Relaxed structures from a DFT study of N2 adsorbed on Si-terminated C54-TiSi2(111)

They can include metastable forms and reference structures, such as a clean host or a free molecule. Learned potentials proposed many of the starting structures, and made any amorphous part.

A slab (N2Si48Ti24), relaxed in rev-vdW-DF2 with the first 30 atoms held:
74
Lattice="11.8869 0 0 -3.2621 11.4608 0 0 0 22.5" pbc="T T F"
Si 0.07 2.651 6
Si 6.014 2.651 6
Si 2.945 6.471 6
Si 8.889 6.471 6
Si -0.123 10.292 6
Si 5.82 10.292 6
Si 3.042 1.896 6.934
Si 8.986 1.896 6.934
Si -0.026 5.716 6.934
Si 5.917 5.716 6.934
Si 2.849 9.536 6.934
Si 8.792 9.536 6.934
Ti 5.072 0.384 7.256
Ti 11.016 0.384 7.256
Ti 2.004 4.204 7.256
Ti 7.947 4.204 7.256
Ti -1.065 8.024 7.256
Ti 4.879 8.024 7.256
Ti -0.968 3.448 8.19
Ti 4.975 3.448 8.19
Ti 1.907 7.269 8.19
Ti 7.85 7.269 8.19
Ti -1.162 11.089 8.19
Ti 4.782 11.089 8.19
Si 1.062 1.936 8.512
Si 7.005 1.936 8.512
Si 3.937 5.757 8.512
Si 9.88 5.757 8.512
Si 0.868 9.577 8.512
Si 6.812 9.577 8.512
Si 6.847 5.051 9.445
Si 3.994 1.211 9.454
Si 9.933 1.218 9.46
Si 0.927 5.037 9.455
Si -2.141 8.852 9.457
Si 3.8 8.853 9.456
Si 2.922 3.461 9.737
Si 8.838 3.475 9.737
Si -0.147 7.275 9.726
Si 5.795 7.286 9.743
Si 2.722 11.09 9.726
Si 8.667 11.095 9.735
Si -0.023 2.724 10.539
Si 5.898 2.719 10.507
Si 2.827 6.523 10.54
Si 8.761 6.512 10.519
Si -0.247 10.341 10.54
Si 5.697 10.337 10.543
Ti 1.989 1.181 11.123
Ti 7.923 1.176 11.124
Ti -1.071 5.02 11.135
Ti 4.862 5.003 11.146
Ti 1.796 8.826 11.118
Ti 7.741 8.824 11.136
Ti 4.913 0.441 11.887
Ti 10.882 0.437 11.903
Ti 1.844 4.279 11.895
Ti -1.179 8.118 11.879
Ti 4.72 8.095 11.897
Ti 7.828 4.265 12.041
Si 9.798 2.723 12.13
Si 3.768 2.747 12.265
Si 0.737 6.581 12.272
Si 6.66 6.585 12.276
Si -2.321 10.39 12.26
Si 3.609 10.392 12.252
Si 6.081 2.566 12.833
Si 0.217 2.586 12.908
Si 3.068 6.432 12.9
Si 8.995 6.564 12.852
Si 0.014 10.255 12.905
Si 5.942 10.264 12.903
N 8.179 4.044 14.157
N 8.365 3.949 15.255

A slab (N2Si48Ti24), relaxed in rev-vdW-DF2 with the first 30 atoms held:
74
Lattice="11.8869 0 0 -3.2621 11.4608 0 0 0 22.5" pbc="T T F"
Si 0.07 2.651 6
Si 6.014 2.651 6
Si 2.945 6.471 6
Si 8.889 6.471 6
Si -0.123 10.292 6
Si 5.82 10.292 6
Si 3.042 1.896 6.934
Si 8.986 1.896 6.934
Si -0.026 5.716 6.934
Si 5.917 5.716 6.934
Si 2.849 9.536 6.934
Si 8.792 9.536 6.934
Ti 5.072 0.384 7.256
Ti 11.016 0.384 7.256
Ti 2.004 4.204 7.256
Ti 7.947 4.204 7.256
Ti -1.065 8.024 7.256
Ti 4.879 8.024 7.256
Ti -0.968 3.448 8.19
Ti 4.975 3.448 8.19
Ti 1.907 7.269 8.19
Ti 7.85 7.269 8.19
Ti -1.162 11.089 8.19
Ti 4.782 11.089 8.19
Si 1.062 1.936 8.512
Si 7.005 1.936 8.512
Si 3.937 5.757 8.512
Si 9.88 5.757 8.512
Si 0.868 9.577 8.512
Si 6.812 9.577 8.512
Si 3.997 1.211 9.458
Si 9.941 1.211 9.458
Si 0.929 5.032 9.458
Si 6.872 5.031 9.459
Si -2.139 8.852 9.458
Si 3.804 8.852 9.458
Si 2.92 3.453 9.735
Si 8.864 3.453 9.736
Si -0.148 7.273 9.735
Si 5.795 7.273 9.735
Si 2.727 11.093 9.735
Si 8.67 11.093 9.735
Si -0.051 2.702 10.537
Si 5.895 2.703 10.539
Si 2.826 6.523 10.539
Si 8.769 6.523 10.536
Si -0.242 10.344 10.538
Si 5.701 10.343 10.538
Ti 1.992 1.185 11.128
Ti 7.936 1.184 11.128
Ti -1.077 5.004 11.127
Ti 4.867 5.004 11.128
Ti 1.799 8.825 11.128
Ti 7.742 8.825 11.128
Ti 10.868 0.45 11.899
Ti 4.925 0.45 11.9
Ti 1.856 4.27 11.899
Ti 7.801 4.271 11.9
Ti -1.212 8.091 11.899
Ti 4.73 8.09 11.9
Si 3.807 2.752 12.262
Si 9.751 2.753 12.264
Si 0.738 6.572 12.262
Si 6.681 6.572 12.262
Si -2.33 10.393 12.262
Si 3.614 10.393 12.262
Si 0.2 2.607 12.895
Si 6.143 2.608 12.898
Si 3.073 6.427 12.898
Si 9.015 6.431 12.895
Si 0.005 10.248 12.898
Si 5.949 10.248 12.897
N -1.22 5.299 15.939
N -0.441 4.522 15.977

A slab (N2Si48Ti24), relaxed in rev-vdW-DF2 with the first 30 atoms held:
74
Lattice="11.8869 0 0 -3.2621 11.4608 0 0 0 22.5" pbc="T T F"
Si 0.07 2.651 6
Si 6.014 2.651 6
Si 2.945 6.471 6
Si 8.889 6.471 6
Si -0.123 10.292 6
Si 5.82 10.292 6
Si 3.042 1.896 6.934
Si 8.986 1.896 6.934
Si -0.026 5.716 6.934
Si 5.917 5.716 6.934
Si 2.849 9.536 6.934
Si 8.792 9.536 6.934
Ti 5.072 0.384 7.256
Ti 11.016 0.384 7.256
Ti 2.004 4.204 7.256
Ti 7.947 4.204 7.256
Ti -1.065 8.024 7.256
Ti 4.879 8.024 7.256
Ti -0.968 3.448 8.19
Ti 4.975 3.448 8.19
Ti 1.907 7.269 8.19
Ti 7.85 7.269 8.19
Ti -1.162 11.089 8.19
Ti 4.782 11.089 8.19
Si 1.062 1.936 8.512
Si 7.005 1.936 8.512
Si 3.937 5.757 8.512
Si 9.88 5.757 8.512
Si 0.868 9.577 8.512
Si 6.812 9.577 8.512
Si 4.001 1.215 9.46
Si 9.949 1.217 9.455
Si 0.923 5.029 9.457
Si 6.859 5.045 9.457
Si -2.142 8.838 9.452
Si 3.806 8.85 9.452
Si 8.864 3.447 9.713
Si 2.911 3.456 9.717
Si -0.146 7.273 9.727
Si 2.71 11.09 9.715
Si 8.676 11.084 9.731
Si 5.825 7.285 9.789
Si -0.044 2.7 10.536
Si 2.843 6.536 10.542
Si 8.76 6.502 10.521
Si 5.722 10.35 10.534
Si 5.871 2.684 10.565
Si -0.264 10.328 10.552
Ti 1.986 1.174 11.121
Ti 7.934 1.178 11.118
Ti -1.072 4.995 11.148
Ti 1.792 8.818 11.114
Ti 7.758 8.835 11.109
Ti 4.861 4.988 11.172
Ti 4.935 0.408 11.918
Ti 10.886 0.44 11.895
Ti 1.88 4.26 11.895
Ti 7.768 4.286 11.912
Ti -1.216 8.079 11.889
Ti 4.737 8.107 11.899
Si 3.833 2.704 12.21
Si 9.748 2.729 12.215
Si 0.759 6.572 12.243
Si 3.645 10.357 12.185
Si -2.311 10.384 12.275
Si 0.182 2.629 12.899
N 5.986 4.916 12.918
Si 3.104 6.428 12.906
Si 8.909 6.541 12.87
Si 6.485 6.622 12.887
Si 0.029 10.216 12.915
Si 5.976 10.236 12.898
Si 6.242 2.255 13.009
N 6.681 3.876 13.541

A slab (N2Si48Ti24), relaxed in rev-vdW-DF2 with the first 30 atoms held:
74
Lattice="11.8869 0 0 -3.2621 11.4608 0 0 0 22.5" pbc="T T F"
Si 0.07 2.651 6
Si 6.014 2.651 6
Si 2.945 6.471 6
Si 8.889 6.471 6
Si -0.123 10.292 6
Si 5.82 10.292 6
Si 3.042 1.896 6.934
Si 8.986 1.896 6.934
Si -0.026 5.716 6.934
Si 5.917 5.716 6.934
Si 2.849 9.536 6.934
Si 8.792 9.536 6.934
Ti 5.072 0.384 7.256
Ti 11.016 0.384 7.256
Ti 2.004 4.204 7.256
Ti 7.947 4.204 7.256
Ti -1.065 8.024 7.256
Ti 4.879 8.024 7.256
Ti -0.968 3.448 8.19
Ti 4.975 3.448 8.19
Ti 1.907 7.269 8.19
Ti 7.85 7.269 8.19
Ti -1.162 11.089 8.19
Ti 4.782 11.089 8.19
Si 1.062 1.936 8.512
Si 7.005 1.936 8.512
Si 3.937 5.757 8.512
Si 9.88 5.757 8.512
Si 0.868 9.577 8.512
Si 6.812 9.577 8.512
Si 3.997 1.211 9.458
Si 9.941 1.211 9.458
Si 0.929 5.031 9.459
Si 6.872 5.032 9.458
Si -2.14 8.852 9.458
Si 3.804 8.852 9.458
Si 2.92 3.452 9.736
Si 8.864 3.453 9.734
Si -0.149 7.273 9.735
Si 5.795 7.273 9.734
Si 2.726 11.093 9.735
Si 8.67 11.093 9.735
Si -0.049 2.702 10.539
Si 5.893 2.702 10.537
Si 2.826 6.523 10.537
Si 8.769 6.523 10.539
Si -0.243 10.343 10.538
Si 5.701 10.343 10.538
Ti 1.993 1.184 11.128
Ti 7.936 1.184 11.128
Ti -1.077 5.004 11.128
Ti 4.867 5.004 11.127
Ti 1.799 8.824 11.128
Ti 7.742 8.825 11.128
Ti 10.868 0.45 11.899
Ti 4.925 0.45 11.9
Ti 1.856 4.27 11.9
Ti 7.801 4.27 11.897
Ti -1.214 8.091 11.9
Ti 4.731 8.091 11.899
Si 3.807 2.753 12.265
Si 9.751 2.751 12.262
Si 0.736 6.572 12.262
Si 6.683 6.572 12.257
Si -2.33 10.393 12.262
Si 3.613 10.393 12.262
Si 0.199 2.608 12.898
Si 6.143 2.609 12.897
Si 3.07 6.431 12.895
Si 9.016 6.426 12.898
Si 0.005 10.248 12.897
Si 5.948 10.248 12.898
N 5.408 4.704 15.92
N 5.609 5.785 15.86

A slab (N2Si48Ti24), relaxed in rev-vdW-DF2 with the first 30 atoms held:
74
Lattice="11.8869 0 0 -3.2621 11.4608 0 0 0 22.5" pbc="T T F"
Si 0.07 2.651 6
Si 6.014 2.651 6
Si 2.945 6.471 6
Si 8.889 6.471 6
Si -0.123 10.292 6
Si 5.82 10.292 6
Si 3.042 1.896 6.934
Si 8.986 1.896 6.934
Si -0.026 5.716 6.934
Si 5.917 5.716 6.934
Si 2.849 9.536 6.934
Si 8.792 9.536 6.934
Ti 5.072 0.384 7.256
Ti 11.016 0.384 7.256
Ti 2.004 4.204 7.256
Ti 7.947 4.204 7.256
Ti -1.065 8.024 7.256
Ti 4.879 8.024 7.256
Ti -0.968 3.448 8.19
Ti 4.975 3.448 8.19
Ti 1.907 7.269 8.19
Ti 7.85 7.269 8.19
Ti -1.162 11.089 8.19
Ti 4.782 11.089 8.19
Si 1.062 1.936 8.512
Si 7.005 1.936 8.512
Si 3.937 5.757 8.512
Si 9.88 5.757 8.512
Si 0.868 9.577 8.512
Si 6.812 9.577 8.512
Si 3.997 1.211 9.458
Si 9.941 1.211 9.458
Si 0.929 5.031 9.458
Si 6.872 5.031 9.458
Si -2.14 8.851 9.459
Si 3.804 8.852 9.458
Si 2.92 3.453 9.735
Si 8.864 3.453 9.735
Si -0.148 7.273 9.736
Si 5.795 7.273 9.734
Si 2.727 11.093 9.735
Si 8.67 11.093 9.735
Si -0.049 2.703 10.538
Si 5.894 2.703 10.538
Si 2.825 6.522 10.537
Si 8.77 6.523 10.539
Si -0.243 10.343 10.536
Si 5.701 10.343 10.539
Ti 1.992 1.184 11.129
Ti 7.936 1.184 11.128
Ti -1.076 5.005 11.128
Ti 4.867 5.005 11.128
Ti 1.798 8.824 11.126
Ti 7.742 8.824 11.127
Ti 4.925 0.451 11.899
Ti 10.867 0.45 11.9
Ti 1.856 4.271 11.9
Ti 7.8 4.27 11.899
Ti -1.212 8.091 11.9
Ti 4.732 8.09 11.898
Si 3.807 2.752 12.262
Si 9.75 2.752 12.262
Si 0.739 6.574 12.265
Si 6.682 6.572 12.261
Si -2.333 10.392 12.262
Si 3.613 10.392 12.259
Si 0.198 2.608 12.897
Si 6.142 2.607 12.898
Si 3.074 6.429 12.896
Si 9.017 6.428 12.898
Si 5.947 10.247 12.898
Si 0.001 10.253 12.894
N 2.255 8.443 15.92
N 2.405 9.533 15.877
